Relaxed surfaces of Ba4Sr4Hf2Fe4PbO16Br6 (P-4m2)

Miller indices refer to the conventional cell with roughly a = 5.8 Å, c = 20.9 Å. A slab's termination, or an adsorbate's site, needn't be the most stable one. Unless it was free, the lattice is the bulk crystal's, which may come from another functional.

A (001) slab (4 Ba, 6 Br, 4 Fe, 2 Hf, 16 O, 1 Pb and 4 Sr atoms), relaxed in r2SCAN+U with the first 22 atoms held:
37
Lattice="5.7699 0 0 0 5.7699 0 0 0 33.9716" pbc="T T F"
Ba 2.885 0 12.936
Ba 0 2.885 12.919
O 0 0 12.985
O 2.885 2.885 12.972
Hf 0 0 15.083
O 1.443 1.443 15.083
O 4.327 1.443 15.083
Hf 2.885 2.885 15.083
O 1.443 4.327 15.083
O 4.327 4.327 15.083
O 0 0 17.181
Ba 2.885 0 17.247
Ba 0 2.885 17.23
O 2.885 2.885 17.194
Fe 0 0 19.081
Fe 2.885 2.885 19.111
O 1.437 1.436 19.364
O 4.333 1.436 19.364
O 1.437 4.334 19.364
O 4.333 4.334 19.364
Sr 2.885 0 20.933
Sr 0 2.885 20.878
Br 0 0 7.902
Br 2.885 2.885 7.907
Sr 2.885 0 9.269
Sr 0 2.885 9.264
O 1.441 1.442 10.803
O 4.329 1.442 10.803
O 1.441 4.328 10.803
O 4.329 4.328 10.803
Fe 0 0 11.072
Fe 2.885 2.885 11.066
Br 2.885 2.885 22.134
Br 0 0 22.251
Br 2.885 0 24.747
Br 0 2.885 24.897
Pb 0 0 25.232

A (001) slab (8 Ba, 12 Br, 8 Fe, 4 Hf, 32 O, 2 Pb and 8 Sr atoms), relaxed in r2SCAN+U:
74
Lattice="8.1598 0 0 0 8.1598 0 0 0 36.5121" pbc="T T F"
Pb 0 0 7.965
Br 1.908 1.908 8.579
Br 6.252 6.252 8.579
Br 0 0 11.017
Br 4.08 4.08 11.126
Br 4.08 0 11.154
Br 0 4.08 11.154
Sr 2.052 2.052 12.402
Sr 6.108 6.108 12.402
Sr 6.106 2.054 12.472
Sr 2.054 6.106 12.472
O 2.028 0.001 13.963
O 0.001 2.028 13.963
O 4.079 2.04 13.989
O 2.04 4.079 13.989
O 6.12 4.081 13.989
O 4.081 6.12 13.989
O 8.159 6.132 13.963
O 6.132 8.159 13.963
Fe 4.08 0 14.233
Fe 0 4.08 14.233
Fe 4.08 4.08 14.243
Fe 0 0 14.263
O 4.08 0 16.147
Ba 2.042 2.042 16.091
Ba 6.118 2.042 16.112
O 0 4.08 16.147
Ba 2.042 6.118 16.112
Ba 6.118 6.118 16.091
O 0 0 16.16
O 4.08 4.08 16.153
Hf 0 0 18.262
O 2.04 0 18.258
Hf 4.08 0 18.256
O 6.12 0 18.258
O 0 2.04 18.258
O 4.08 2.04 18.254
Hf 0 4.08 18.256
O 2.04 4.08 18.254
Hf 4.08 4.08 18.251
O 6.12 4.08 18.254
O 0 6.12 18.258
O 4.08 6.12 18.254
O 0 0 20.359
O 4.08 0 20.365
Ba 2.038 2.038 20.4
Ba 6.122 2.038 20.421
O 0 4.08 20.365
O 4.08 4.08 20.353
Ba 2.038 6.122 20.421
Ba 6.121 6.121 20.4
Fe 4.08 4.08 22.249
Fe 0 0 22.269
Fe 4.08 0 22.28
Fe 0 4.08 22.28
O 6.12 0.001 22.524
O 8.159 2.04 22.524
O 4.081 2.052 22.549
O 2.052 4.081 22.549
O 6.107 4.079 22.549
O 0.001 6.12 22.524
O 4.079 6.107 22.549
O 2.04 8.159 22.524
Sr 2.026 2.026 24.041
Sr 6.134 6.134 24.041
Sr 6.132 2.028 24.111
Sr 2.028 6.132 24.111
Br 0 0 25.387
Br 4.08 0 25.358
Br 0 4.08 25.358
Br 4.08 4.08 25.495
Br 5.988 2.171 27.927
Br 2.171 5.988 27.927
Pb 4.08 4.08 28.541
